Relaxed structures from a DFT study of the recoil ejection of O from the surface of W(110), with half a layer of O in threefold hollows (2×1)

They can include metastable forms, forms that only their symmetry keeps from distorting, and reference structures, such as a clean host or a free molecule. Many lattices were held, and may come from another functional. Learned potentials proposed many of the starting structures, and made any amorphous part.

A slab (8 O and 64 W atoms), relaxed in r2SCAN with the first 32 atoms held:
72
Lattice="10.9511 0 0 -3.6504 10.3248 0 0 0 21.9" pbc="T T F"
W 0.913 1.291 2
W 3.65 1.291 2
W 6.388 1.291 2
W 9.126 1.291 2
W 0 3.872 2
W 2.738 3.872 2
W 5.476 3.872 2
W 8.213 3.872 2
W -0.913 6.453 2
W 1.825 6.453 2
W 4.563 6.453 2
W 7.301 6.453 2
W -1.825 9.034 2
W 0.913 9.034 2
W 3.65 9.034 2
W 6.388 9.034 2
W 0 0 4.235
W 2.738 0 4.235
W 5.476 0 4.235
W 8.213 0 4.235
W -0.913 2.581 4.235
W 1.825 2.581 4.235
W 4.563 2.581 4.235
W 7.301 2.581 4.235
W -1.825 5.162 4.235
W 0.913 5.162 4.235
W 3.65 5.162 4.235
W 6.388 5.162 4.235
W -2.738 7.744 4.235
W 0 7.744 4.235
W 2.738 7.744 4.235
W 5.475 7.744 4.235
W 0.903 1.302 6.504
W 3.63 1.307 6.458
W 6.379 1.302 6.504
W 9.106 1.307 6.458
W -0.009 3.883 6.503
W 2.718 3.888 6.457
W 5.466 3.883 6.503
W 8.194 3.888 6.457
W -0.922 6.464 6.504
W 1.805 6.469 6.458
W 4.553 6.464 6.504
W 7.281 6.469 6.458
W -1.834 9.045 6.503
W 3.641 9.045 6.503
W 0.893 9.051 6.457
W 6.368 9.051 6.457
W 5.369 0.087 8.65
W 10.844 0.087 8.65
W 4.456 2.669 8.649
W 9.932 2.669 8.649
W 3.543 5.25 8.65
W 9.019 5.25 8.65
W 2.631 7.832 8.649
W 8.107 7.832 8.649
W 1.852 2.548 8.712
W 7.327 2.548 8.712
W 0.938 5.128 8.712
W 6.414 5.128 8.712
W 0.026 7.71 8.712
W 5.502 7.71 8.712
W -0.887 10.291 8.712
W 4.589 10.291 8.712
O 1.34 0.904 9.851
O 6.815 0.904 9.851
O 0.428 3.485 9.851
O 5.903 3.485 9.851
O -0.486 6.066 9.851
O 4.99 6.066 9.851
O -1.398 8.647 9.851
O 4.078 8.647 9.851
